Relaxed structures from a DFT study of Mn substituting for Al at the Σ5 (210)[001] symmetric tilt grain boundary in L12 Al3Sc

They can include metastable forms and reference structures, such as a clean host or a free molecule. Learned potentials proposed many of the starting structures, and made any amorphous part.

A periodic cell (Al80MnSc27, net moment 3.5 μB), relaxed in r2SCAN:
108
Lattice="12.2598 0 0 0 12.2598 0 0 0 12.2598" pbc="T T T"
Sc 4.085 0.001 0.002
Sc 8.174 0.001 0.002
Al 2.003 2.043 0.039
Al 6.13 2.043 0.002
Al 10.257 2.043 0.04
Sc 4.086 4.085 0.002
Sc 8.174 4.086 0.002
Al 2.047 6.128 0.004
Al 6.13 6.129 0.002
Al 10.214 6.129 0.003
Sc 0.001 8.173 0.003
Sc 4.086 8.173 0.002
Sc 8.175 8.173 0.001
Al 2.047 10.217 0.003
Al 6.13 10.217 0.002
Al 10.213 10.217 0.003
Al 2.001 0.042 2.044
Al 6.13 0 2.044
Al 10.259 0.043 2.043
Mn 0.001 2.043 2.043
Al 4.089 2.043 2.044
Al 8.172 2.043 2.044
Al 2.002 4.043 2.044
Al 10.26 4.044 2.043
Al 6.131 4.086 2.044
Al 0.001 6.125 2.043
Al 4.081 6.124 2.044
Al 8.18 6.124 2.044
Al 2.045 8.173 2.044
Al 6.131 8.173 2.044
Al 10.216 8.173 2.043
Al 0.001 10.221 2.044
Al 4.081 10.222 2.044
Al 8.18 10.222 2.044
Al 2.004 2.043 4.047
Al 10.258 2.043 4.048
Sc 4.087 0.001 4.086
Sc 8.175 0.001 4.086
Al 6.131 2.043 4.086
Sc 0.001 4.12 4.121
Sc 4.087 4.085 4.085
Sc 8.176 4.085 4.086
Al 2.048 6.129 4.085
Al 6.13 6.129 4.085
Al 10.214 6.129 4.084
Sc 0.001 8.173 4.085
Sc 4.086 8.173 4.087
Sc 8.175 8.173 4.086
Al 2.047 10.217 4.084
Al 6.131 10.217 4.085
Al 10.214 10.217 4.084
Sc 0 12.227 4.121
Al 2.048 0.004 6.129
Al 6.13 0.001 6.13
Al 10.214 0.003 6.13
Al 0 2.043 6.126
Al 4.081 2.043 6.125
Al 8.18 2.043 6.125
Al 2.048 4.083 6.13
Al 6.13 4.085 6.13
Al 10.214 4.083 6.13
Al 0.001 6.136 6.137
Al 4.089 6.129 6.13
Al 8.172 6.129 6.13
Al 2.045 8.173 6.131
Al 6.131 8.173 6.129
Al 10.216 8.173 6.131
Al 0.001 10.21 6.137
Al 4.089 10.217 6.13
Al 8.172 10.217 6.13
Sc 0.001 0.002 8.174
Sc 4.086 0 8.174
Sc 8.175 0 8.173
Al 2.046 2.043 8.173
Al 6.131 2.043 8.174
Al 10.215 2.043 8.174
Sc 0 4.084 8.174
Sc 4.087 4.086 8.174
Sc 8.175 4.086 8.174
Al 2.046 6.13 8.173
Al 6.131 6.128 8.174
Al 10.215 6.131 8.174
Sc 0.001 8.173 8.174
Sc 4.092 8.173 8.173
Sc 8.169 8.173 8.174
Al 2.046 10.215 8.173
Al 6.13 10.218 8.173
Al 10.215 10.216 8.174
Al 2.047 0.003 10.217
Al 6.13 0.002 10.217
Al 10.213 0.003 10.217
Al 0.001 2.043 10.221
Al 4.081 2.043 10.222
Al 8.18 2.043 10.222
Al 2.048 4.084 10.217
Al 6.131 4.085 10.217
Al 10.213 4.083 10.218
Al 0 6.136 10.21
Al 4.09 6.13 10.217
Al 8.172 6.129 10.217
Al 2.045 8.173 10.216
Al 6.13 8.173 10.218
Al 10.216 8.173 10.216
Al 0 10.21 10.21
Al 4.089 10.217 10.217
Al 8.172 10.217 10.217
Sc 0.001 4.119 12.226
Sc 0.001 12.226 12.226

A periodic cell (Al125MnSc42, net moment 2.8 μB), relaxed in r2SCAN with the first 24 atoms held:
168
Lattice="12.2598 0 0 0 9.1379 0 0 0 26.415" pbc="T T T"
Al 2.043 1.541 0.216
Al 6.13 1.541 0.216
Al 10.217 1.541 0.216
Sc 0 8.482 0.871
Sc 4.087 8.482 0.871
Sc 8.173 8.482 0.871
Al 2.043 4.019 1.262
Al 6.13 4.019 1.262
Al 10.217 4.019 1.262
Al 0 2.273 1.929
Al 4.087 2.273 1.929
Al 8.173 2.273 1.929
Al 0 6.841 24.487
Al 4.087 6.841 24.487
Al 8.173 6.841 24.487
Al 2.043 8.588 25.153
Al 6.13 8.588 25.153
Al 10.217 8.588 25.153
Sc 0 3.913 25.544
Sc 4.087 3.913 25.544
Sc 8.173 3.913 25.544
Al 2.043 6.11 26.199
Al 6.13 6.11 26.199
Al 10.217 6.11 26.199
Al 2.047 6.924 2.257
Al 6.131 6.923 2.257
Al 10.216 6.924 2.256
Al 2.045 0.462 2.862
Al 6.13 0.462 2.867
Al 10.216 0.462 2.863
Sc 0 5.029 2.972
Sc 4.09 5.027 2.977
Sc 8.171 5.027 2.977
Al 0 7.796 3.828
Al 4.087 7.795 3.835
Al 8.172 7.795 3.834
Al 2.043 3.199 3.883
Al 6.128 3.2 3.891
Al 10.213 3.199 3.882
Sc -0.001 1.386 4.747
Sc 4.087 1.385 4.755
Sc 8.17 1.385 4.755
Al 2.044 5.928 4.815
Al 6.13 5.927 4.822
Al 10.215 5.927 4.814
Al 2.043 8.684 5.648
Al 10.214 8.684 5.649
Al 4.088 4.109 5.717
Al 8.168 4.109 5.716
Al 12.259 4.113 5.693
Al 6.129 8.687 5.669
Al 2.048 2.28 6.608
Al 6.129 2.285 6.619
Al 10.209 2.28 6.608
Sc -0.001 6.856 6.609
Sc 4.085 6.855 6.613
Sc 8.173 6.855 6.613
Al -0.001 0.458 7.501
Al 4.084 0.46 7.525
Al 8.174 0.459 7.525
Al 2.05 5.021 7.564
Al 6.13 5.017 7.568
Al 10.209 5.022 7.564
Sc 12.259 3.195 8.392
Al 2.049 7.795 8.398
Al 6.129 7.78 8.42
Al 10.209 7.796 8.398
Sc 4.083 3.18 8.475
Sc 8.175 3.18 8.475
Al 6.129 1.37 9.345
Al 1.99 1.396 9.368
Al 10.268 1.396 9.369
Al -0.001 5.891 9.369
Al 4.094 5.906 9.388
Al 8.163 5.906 9.387
Sc 12.259 8.622 10.227
Sc 4.066 8.686 10.278
Sc 8.19 8.685 10.279
Al 1.959 4.047 10.381
Al 10.298 4.047 10.38
Al 6.128 4.1 10.352
Al 2.05 6.751 10.931
Al 10.204 6.75 10.93
Al 6.127 6.774 10.956
Mn 12.258 2.293 11.203
Al 4.046 2.314 11.313
Al 8.21 2.313 11.312
Al 1.953 0.645 11.939
Al 6.129 0.593 11.945
Al 10.304 0.644 11.939
Sc 4.078 5.215 12.336
Sc 8.181 5.213 12.335
Sc 12.258 5.353 12.373
Al 1.804 3.059 12.963
Al 6.126 3.052 12.991
Al 10.45 3.058 12.962
Al 2.058 7.639 13.378
Al 6.13 7.63 13.402
Al 10.2 7.638 13.378
Sc 4.081 0.694 14.059
Sc 8.177 0.694 14.06
Sc 12.258 0.666 14.11
Al 2.056 5.149 14.455
Al 10.204 5.148 14.456
Al 6.13 5.155 14.457
Al 4.083 6.893 15.116
Al 8.174 6.892 15.117
Al 12.258 6.889 15.115
Al 2.05 2.247 15.443
Al 10.21 2.247 15.443
Al 6.13 2.236 15.458
Al 2.049 8.706 16.057
Al 6.131 8.703 16.052
Al 10.212 8.706 16.057
Sc 0 4.136 16.156
Sc 4.094 4.142 16.18
Sc 8.165 4.141 16.18
Al 0 1.376 17.031
Al 4.083 1.369 17.024
Al 8.176 1.369 17.024
Al 2.042 5.96 17.078
Al 6.131 5.964 17.083
Al 10.219 5.96 17.078
Sc 0 7.776 17.936
Sc 4.085 7.773 17.941
Sc 8.174 7.774 17.941
Al 2.041 3.232 18.007
Al 6.13 3.233 18.015
Al 10.219 3.231 18.007
Al 2.041 0.472 18.848
Al 6.13 0.472 18.847
Al 10.218 0.472 18.848
Al -0.001 5.045 18.901
Al 4.084 5.047 18.909
Al 8.173 5.046 18.908
Sc -0.001 2.302 19.807
Sc 4.085 2.301 19.805
Sc 8.173 2.302 19.804
Al 2.041 6.87 19.803
Al 6.129 6.871 19.805
Al 10.217 6.87 19.803
Al -0.001 8.694 20.701
Al 4.085 8.694 20.701
Al 8.174 8.694 20.701
Al 2.042 4.129 20.761
Al 6.129 4.129 20.763
Al 10.216 4.129 20.76
Al 2.042 1.368 21.598
Al 6.129 1.369 21.598
Al 10.216 1.369 21.598
Sc 4.085 5.966 21.665
Sc 8.173 5.966 21.665
Sc 12.259 5.964 21.665
Al 2.041 7.777 22.528
Al 6.128 7.778 22.528
Al 10.215 7.777 22.529
Al 4.086 3.232 22.584
Al 8.172 3.232 22.583
Al 12.258 3.232 22.584
Sc -0.001 0.462 23.438
Sc 4.086 0.461 23.438
Sc 8.173 0.461 23.438
Al 2.04 5.033 23.55
Al 6.127 5.034 23.55
Al 10.214 5.034 23.55
Al 2.042 2.36 24.159
Al 6.129 2.36 24.159
Al 10.215 2.36 24.159

A periodic cell (Al125MnSc42, net moment 2.7 μB), relaxed in r2SCAN with the first 24 atoms held:
168
Lattice="12.2598 0 0 0 9.1379 0 0 0 26.415" pbc="T T T"
Al 2.043 1.541 0.216
Al 6.13 1.541 0.216
Al 10.217 1.541 0.216
Sc 0 8.482 0.871
Sc 4.087 8.482 0.871
Sc 8.173 8.482 0.871
Al 2.043 4.019 1.262
Al 6.13 4.019 1.262
Al 10.217 4.019 1.262
Al 0 2.273 1.929
Al 4.087 2.273 1.929
Al 8.173 2.273 1.929
Al 0 6.841 24.487
Al 4.087 6.841 24.487
Al 8.173 6.841 24.487
Al 2.043 8.588 25.153
Al 6.13 8.588 25.153
Al 10.217 8.588 25.153
Sc 0 3.913 25.544
Sc 4.087 3.913 25.544
Sc 8.173 3.913 25.544
Al 2.043 6.11 26.199
Al 6.13 6.11 26.199
Al 10.217 6.11 26.199
Al 2.045 6.924 2.26
Al 6.131 6.925 2.259
Al 10.218 6.926 2.259
Al 2.044 0.464 2.866
Al 6.131 0.465 2.866
Al 10.217 0.464 2.867
Sc 0 5.029 2.977
Sc 4.087 5.028 2.977
Sc 8.173 5.029 2.979
Al 0.001 7.797 3.836
Al 4.085 7.797 3.836
Al 8.173 7.799 3.834
Al 2.042 3.203 3.89
Al 6.128 3.203 3.889
Al 10.215 3.204 3.889
Sc -0.001 1.391 4.754
Sc 4.085 1.39 4.754
Sc 8.172 1.392 4.754
Al 2.043 5.929 4.823
Al 6.128 5.931 4.821
Al 10.217 5.932 4.821
Al 4.085 4.115 5.715
Al 8.171 4.118 5.717
Al 12.257 4.115 5.715
Al 2.042 8.692 5.661
Al 6.127 8.694 5.662
Al 10.217 8.694 5.663
Al 2.042 2.291 6.617
Al 6.127 2.293 6.615
Al 10.217 2.293 6.616
Sc 0.001 6.859 6.618
Sc 4.084 6.859 6.618
Sc 8.172 6.865 6.61
Al 0.006 0.468 7.524
Al 4.079 0.468 7.524
Al 8.173 0.47 7.515
Al 2.043 5.027 7.578
Al 6.129 5.031 7.567
Al 10.216 5.031 7.568
Al 2.042 7.803 8.413
Al 6.125 7.801 8.408
Al 10.219 7.801 8.409
Sc 0.005 3.194 8.469
Sc 4.08 3.193 8.468
Sc 8.172 3.194 8.476
Al 6.116 1.387 9.338
Al 10.23 1.388 9.339
Al 2.043 1.389 9.355
Al 0 5.918 9.395
Al 4.084 5.918 9.395
Al 8.171 5.93 9.381
Sc 0.02 8.697 10.28
Sc 4.064 8.697 10.279
Sc 8.171 8.706 10.254
Al 6.12 4.12 10.355
Al 10.222 4.12 10.355
Al 2.042 4.082 10.472
Al 2.04 6.772 10.94
Al 6.132 6.803 10.95
Al 10.209 6.802 10.949
Al 8.171 2.325 11.299
Al 4.049 2.358 11.347
Al 0.035 2.358 11.35
Al 6.12 0.601 11.948
Al 10.225 0.603 11.948
Al 2.043 0.74 12.035
Sc 8.172 5.243 12.335
Sc 4.107 5.297 12.348
Sc 12.237 5.298 12.347
Mn 2.043 3.122 13.002
Al 6.103 3.067 13.02
Al 10.234 3.066 13.02
Al 6.144 7.637 13.41
Al 10.2 7.637 13.408
Al 2.042 7.665 13.37
Sc 4.119 0.663 14.094
Sc 8.172 0.699 14.074
Sc 12.225 0.666 14.094
Al 2.043 5.163 14.407
Al 6.144 5.179 14.466
Al 10.202 5.179 14.466
Al 0.007 6.895 15.109
Al 4.076 6.896 15.11
Al 8.171 6.899 15.136
Al 2.042 2.235 15.348
Al 6.134 2.221 15.477
Al 10.211 2.221 15.477
Sc 0.005 4.125 16.119
Sc 4.08 4.126 16.119
Al 2.044 8.713 16.054
Al 6.133 8.693 16.069
Al 10.215 8.693 16.069
Sc 8.173 4.132 16.174
Al 0.019 1.368 17.017
Al 4.066 1.368 17.017
Al 8.173 1.36 17.039
Al 2.043 5.957 17.042
Al 6.127 5.955 17.082
Al 10.221 5.954 17.082
Sc 0.004 7.77 17.939
Sc 4.082 7.77 17.939
Al 2.042 3.213 17.963
Al 6.124 3.229 18.01
Al 10.221 3.229 18.01
Sc 8.173 7.768 17.954
Al 6.124 0.471 18.846
Al 10.222 0.471 18.845
Al 2.043 0.464 18.85
Al 0.01 5.036 18.884
Al 4.074 5.036 18.884
Al 8.172 5.039 18.904
Sc 0.004 2.298 19.799
Sc 4.081 2.298 19.799
Sc 8.173 2.299 19.807
Al 2.042 6.863 19.796
Al 6.124 6.864 19.802
Al 10.22 6.864 19.802
Al 2.042 4.124 20.749
Al 0.001 8.69 20.7
Al 4.084 8.69 20.7
Al 8.173 8.691 20.702
Al 6.126 4.125 20.757
Al 10.218 4.125 20.757
Al 2.042 1.367 21.595
Al 6.127 1.366 21.596
Al 10.218 1.366 21.596
Sc 0.002 5.96 21.657
Sc 4.082 5.96 21.657
Sc 8.172 5.962 21.66
Al 2.041 7.774 22.526
Al 6.126 7.774 22.527
Al 10.216 7.774 22.528
Al -0.001 3.23 22.58
Al 4.085 3.23 22.58
Al 8.172 3.23 22.582
Sc 0 0.461 23.436
Sc 4.085 0.46 23.436
Sc 8.173 0.459 23.437
Al 2.041 5.032 23.547
Al 6.126 5.031 23.548
Al 10.215 5.032 23.548
Al 2.042 2.359 24.158
Al 6.128 2.358 24.157
Al 10.216 2.358 24.157

A periodic cell (Al125MnSc42, net moment 3.3 μB), relaxed in r2SCAN with the first 24 atoms held:
168
Lattice="12.2598 0 0 0 9.1379 0 0 0 26.415" pbc="T T T"
Al 2.043 1.541 0.216
Al 6.13 1.541 0.216
Al 10.217 1.541 0.216
Sc 0 8.482 0.871
Sc 4.087 8.482 0.871
Sc 8.173 8.482 0.871
Al 2.043 4.019 1.262
Al 6.13 4.019 1.262
Al 10.217 4.019 1.262
Al 0 2.273 1.929
Al 4.087 2.273 1.929
Al 8.173 2.273 1.929
Al 0 6.841 24.487
Al 4.087 6.841 24.487
Al 8.173 6.841 24.487
Al 2.043 8.588 25.153
Al 6.13 8.588 25.153
Al 10.217 8.588 25.153
Sc 0 3.913 25.544
Sc 4.087 3.913 25.544
Sc 8.173 3.913 25.544
Al 2.043 6.11 26.199
Al 6.13 6.11 26.199
Al 10.217 6.11 26.199
Al 2.048 6.921 2.255
Al 6.131 6.924 2.257
Al 10.215 6.922 2.256
Al 2.045 0.463 2.862
Al 6.131 0.462 2.867
Al 10.216 0.463 2.862
Sc 0 5.027 2.975
Sc 4.087 5.027 2.978
Sc 8.174 5.026 2.978
Al 0 7.797 3.819
Al 4.088 7.795 3.832
Al 8.171 7.795 3.832
Al 2.041 3.197 3.88
Al 6.128 3.202 3.892
Al 10.215 3.197 3.881
Sc 12.258 1.387 4.748
Sc 4.085 1.387 4.752
Sc 8.173 1.387 4.752
Al 2.047 5.921 4.817
Al 6.13 5.928 4.817
Al 10.212 5.92 4.818
Al 4.079 4.114 5.716
Al 8.178 4.114 5.716
Al 12.258 4.11 5.71
Al 2.047 8.687 5.656
Al 6.129 8.688 5.66
Al 10.211 8.686 5.655
Al 2.046 2.292 6.603
Al 6.129 2.281 6.611
Al 10.213 2.293 6.603
Sc 0 6.869 6.556
Sc 4.085 6.853 6.608
Sc 8.173 6.853 6.608
Al 0 0.445 7.502
Al 4.082 0.451 7.513
Al 8.177 0.451 7.513
Al 1.991 5.046 7.611
Al 6.13 5.025 7.564
Al 10.269 5.046 7.611
Sc 0 3.131 8.443
Al 1.999 7.744 8.416
Al 10.259 7.744 8.415
Al 6.129 7.784 8.405
Sc 4.084 3.185 8.462
Sc 8.174 3.185 8.462
Al 2.051 1.368 9.324
Al 6.129 1.369 9.326
Al 10.208 1.368 9.323
Mn -0.001 5.9 9.374
Al 4.077 5.917 9.383
Al 8.181 5.917 9.383
Al 1.986 4.141 10.315
Al 6.127 4.115 10.34
Al 10.27 4.141 10.313
Sc 4.076 8.678 10.259
Sc 8.182 8.678 10.259
Sc 12.258 8.727 10.268
Al 1.971 6.757 10.915
Al 6.127 6.78 10.942
Al 10.284 6.757 10.914
Al 4.081 2.321 11.272
Al 8.175 2.322 11.272
Al 12.258 2.327 11.28
Al 2.046 0.594 11.949
Al 6.129 0.585 11.94
Al 10.213 0.594 11.949
Sc 4.083 5.243 12.33
Sc 8.175 5.245 12.33
Sc 12.258 5.243 12.397
Al 2.045 3.062 12.991
Al 6.126 3.051 12.991
Al 10.208 3.062 12.991
Al 2.059 7.617 13.387
Al 6.131 7.622 13.402
Al 10.202 7.616 13.386
Sc 0 0.69 14.066
Sc 4.089 0.698 14.067
Sc 8.17 0.698 14.067
Al 2.055 5.153 14.471
Al 6.13 5.151 14.461
Al 10.206 5.153 14.472
Al -0.001 6.893 15.119
Al 4.089 6.89 15.126
Al 8.17 6.89 15.126
Al 2.045 2.236 15.459
Al 6.13 2.235 15.461
Al 10.216 2.236 15.459
Al 2.046 8.697 16.052
Al 6.132 8.699 16.06
Al 10.217 8.697 16.052
Sc 0 4.139 16.173
Sc 4.09 4.134 16.18
Sc 8.171 4.134 16.18
Al 0 1.365 17.027
Al 4.086 1.363 17.031
Al 8.174 1.363 17.03
Al 2.046 5.958 17.089
Al 6.131 5.958 17.087
Al 10.216 5.958 17.089
Sc 0 7.769 17.941
Sc 4.088 7.77 17.947
Sc 8.173 7.77 17.947
Al 2.043 3.23 18.015
Al 6.13 3.23 18.018
Al 10.217 3.23 18.015
Al 2.043 0.467 18.849
Al 10.217 0.467 18.849
Al 6.13 0.468 18.852
Al -0.001 5.042 18.91
Al 4.086 5.042 18.912
Al 8.173 5.042 18.912
Sc 0 2.297 19.806
Sc 4.086 2.297 19.807
Sc 8.174 2.297 19.807
Al 2.042 6.868 19.807
Al 6.13 6.868 19.808
Al 10.217 6.868 19.807
Al 0 8.691 20.703
Al 4.086 8.692 20.705
Al 8.174 8.692 20.705
Al 2.042 4.127 20.764
Al 6.129 4.126 20.765
Al 10.216 4.127 20.764
Al 2.042 1.366 21.6
Al 6.13 1.366 21.6
Al 10.216 1.366 21.6
Sc -0.001 5.963 21.667
Sc 4.086 5.963 21.668
Sc 8.173 5.964 21.668
Al 2.041 7.776 22.53
Al 6.128 7.776 22.53
Al 10.215 7.776 22.53
Al -0.001 3.231 22.584
Al 4.086 3.231 22.585
Al 8.173 3.231 22.585
Sc 0 0.461 23.439
Sc 4.086 0.461 23.44
Sc 8.173 0.461 23.44
Al 2.04 5.032 23.551
Al 6.127 5.032 23.552
Al 10.214 5.032 23.551
Al 2.042 2.359 24.16
Al 6.129 2.359 24.16
Al 10.216 2.359 24.16

A periodic cell (Al125MnSc42, net moment 3.3 μB), relaxed in r2SCAN with the first 24 atoms held:
168
Lattice="12.2598 0 0 0 9.1379 0 0 0 26.415" pbc="T T T"
Al 2.043 1.541 0.216
Al 6.13 1.541 0.216
Al 10.217 1.541 0.216
Sc 0 8.482 0.871
Sc 4.087 8.482 0.871
Sc 8.173 8.482 0.871
Al 2.043 4.019 1.262
Al 6.13 4.019 1.262
Al 10.217 4.019 1.262
Al 0 2.273 1.929
Al 4.087 2.273 1.929
Al 8.173 2.273 1.929
Al 0 6.841 24.487
Al 4.087 6.841 24.487
Al 8.173 6.841 24.487
Al 2.043 8.588 25.153
Al 6.13 8.588 25.153
Al 10.217 8.588 25.153
Sc 0 3.913 25.544
Sc 4.087 3.913 25.544
Sc 8.173 3.913 25.544
Al 2.043 6.11 26.199
Al 6.13 6.11 26.199
Al 10.217 6.11 26.199
Al 2.045 6.925 2.259
Al 6.13 6.926 2.257
Al 10.219 6.926 2.257
Al 2.044 0.464 2.865
Al 6.129 0.464 2.864
Al 10.218 0.464 2.864
Sc 0.001 5.027 2.977
Sc 4.086 5.027 2.977
Sc 8.174 5.029 2.97
Al 0 7.798 3.834
Al 4.085 7.798 3.834
Al 8.173 7.797 3.832
Al 2.042 3.199 3.895
Al 6.127 3.2 3.885
Al 10.216 3.2 3.884
Sc 0.001 1.387 4.753
Sc 4.083 1.387 4.753
Sc 8.172 1.389 4.752
Al 2.043 5.932 4.817
Al 6.128 5.93 4.814
Al 10.217 5.931 4.814
Al 0.004 4.111 5.709
Al 4.079 4.11 5.709
Al 8.171 4.115 5.706
Al 2.042 8.691 5.657
Al 6.122 8.693 5.662
Al 10.222 8.693 5.663
Al 6.125 2.283 6.605
Al 10.218 2.282 6.605
Sc 0.004 6.86 6.61
Sc 4.08 6.86 6.61
Sc 8.172 6.86 6.604
Al 2.042 2.262 6.673
Al 8.173 0.458 7.508
Al 0.043 0.477 7.556
Al 4.041 0.478 7.556
Al 2.042 5.029 7.566
Al 6.135 5.029 7.55
Al 10.21 5.029 7.551
Sc 4.119 3.214 8.447
Sc 12.225 3.215 8.447
Al 6.128 7.785 8.401
Al 10.215 7.785 8.401
Al 2.042 7.853 8.431
Sc 8.172 3.179 8.46
Al 6.124 1.368 9.325
Al 10.222 1.367 9.325
Mn 2.042 1.386 9.367
Al 4.09 5.913 9.376
Al 8.172 5.914 9.371
Al 12.254 5.913 9.375
Al 2.041 4.051 10.326
Al 6.128 4.1 10.344
Al 10.214 4.101 10.344
Sc 4.121 8.639 10.292
Sc 12.223 8.638 10.292
Sc 8.171 8.688 10.252
Al 2.041 6.749 10.93
Al 6.143 6.759 10.947
Al 10.198 6.76 10.947
Al 0.027 2.291 11.238
Al 4.056 2.292 11.237
Al 8.171 2.313 11.284
Al 2.043 0.591 11.893
Al 6.134 0.599 11.949
Al 10.211 0.598 11.948
Sc 0.001 5.224 12.324
Sc 4.083 5.224 12.323
Sc 8.172 5.207 12.328
Al 2.04 3.043 13.002
Al 6.103 3.051 12.993
Al 10.233 3.05 12.994
Al 2.042 7.634 13.377
Al 6.119 7.628 13.396
Al 10.227 7.629 13.396
Sc 0.006 0.702 14.068
Sc 4.078 0.7 14.068
Sc 8.173 0.697 14.073
Al 2.043 5.165 14.45
Al 6.128 5.157 14.454
Al 10.219 5.157 14.454
Al 0.002 6.894 15.117
Al 4.081 6.895 15.117
Al 8.172 6.895 15.111
Al 2.043 2.234 15.468
Al 6.127 2.236 15.459
Al 10.219 2.236 15.459
Al 2.044 8.703 16.055
Al 6.128 8.7 16.053
Al 10.221 8.701 16.054
Sc 0.002 4.136 16.163
Sc 4.084 4.136 16.163
Sc 8.173 4.137 16.161
Al 0 1.365 17.032
Al 4.086 1.366 17.031
Al 8.173 1.367 17.028
Al 2.044 5.962 17.075
Al 6.13 5.96 17.077
Al 10.219 5.96 17.077
Sc 0.001 7.772 17.943
Sc 4.086 7.772 17.942
Sc 8.173 7.773 17.938
Al 2.043 3.232 18.011
Al 6.129 3.233 18.01
Al 10.217 3.233 18.011
Al 2.043 0.471 18.849
Al 6.129 0.471 18.848
Al 10.217 0.47 18.848
Al -0.001 5.043 18.902
Al 4.085 5.044 18.903
Al 8.172 5.044 18.901
Sc -0.001 2.301 19.806
Sc 4.086 2.3 19.806
Sc 8.172 2.3 19.804
Al 2.043 6.87 19.803
Al 6.129 6.869 19.801
Al 10.216 6.869 19.802
Al 0 8.693 20.702
Al 4.086 8.693 20.702
Al 8.173 8.693 20.701
Al 2.042 4.129 20.761
Al 6.129 4.129 20.759
Al 10.215 4.128 20.759
Al 2.042 1.368 21.598
Al 6.129 1.368 21.598
Al 10.215 1.367 21.598
Sc -0.001 5.965 21.664
Sc 4.086 5.965 21.664
Sc 8.172 5.965 21.663
Al 2.041 7.776 22.529
Al 6.128 7.777 22.527
Al 10.214 7.777 22.528
Al -0.001 3.232 22.583
Al 4.086 3.232 22.583
Al 8.172 3.232 22.582
Sc -0.001 0.461 23.437
Sc 4.086 0.461 23.438
Sc 8.173 0.461 23.438
Al 6.127 5.034 23.55
Al 10.213 5.034 23.55
Al 2.041 5.034 23.55
Al 2.043 2.36 24.158
Al 6.129 2.359 24.158
Al 10.215 2.36 24.158
